Relaxed crystal structures

Cu6CdGeS8 (F-43m), relaxed in HSE06:
{"group": "F-43m", "cell": {"a": 10.641}, "sites": [["Cu", "24f", 0.2458, 0, 0], ["Cd", "4c", 0.25, 0.25, 0.25], ["Ge", "4d", 0.75, 0.75, 0.75], ["S", "16e", 0.1163, 0.1163, 0.1163], ["S", "16e", 0.6266, 0.6266, 0.6266]]}

Cu4GeS4 (P21/c), relaxed in HSE06:
{"group": "P2_1/c", "cell": {"a": 9.988, "b": 13.15, "c": 10.172, "beta": 102.51}, "sites": [["Cu", "4e", 0.0864, 0.1608, 0.0793], ["Cu", "4e", 0.1008, 0.1209, 0.4501], ["Cu", "4e", 0.1682, 0.6534, 0.1631], ["Cu", "4e", 0.246, 0.5835, 0.4984], ["Cu", "4e", 0.3225, 0.153, 0.8278], ["Cu", "4e", 0.3396, 0.6792, 0.7282], ["Cu", "4e", 0.364, 0.0536, 0.5128], ["Cu", "4e", 0.3983, 0.7024, 0.9917], ["Ge", "4e", 0.0531, 0.59, 0.7931], ["Ge", "4e", 0.4525, 0.0883, 0.1956], ["S", "4e", 0.0025, 0.0729, 0.2444], ["S", "4e", 0.1081, 0.6701, 0.6158], ["S", "4e", 0.1245, 0.1732, 0.6574], ["S", "4e", 0.2286, 0.5869, 0.9765], ["S", "4e", 0.2749, 0.0882, 0.0205], ["S", "4e", 0.3586, 0.6633, 0.3501], ["S", "4e", 0.4001, 0.176, 0.3661], ["S", "4e", 0.484, 0.0693, 0.7324]]}
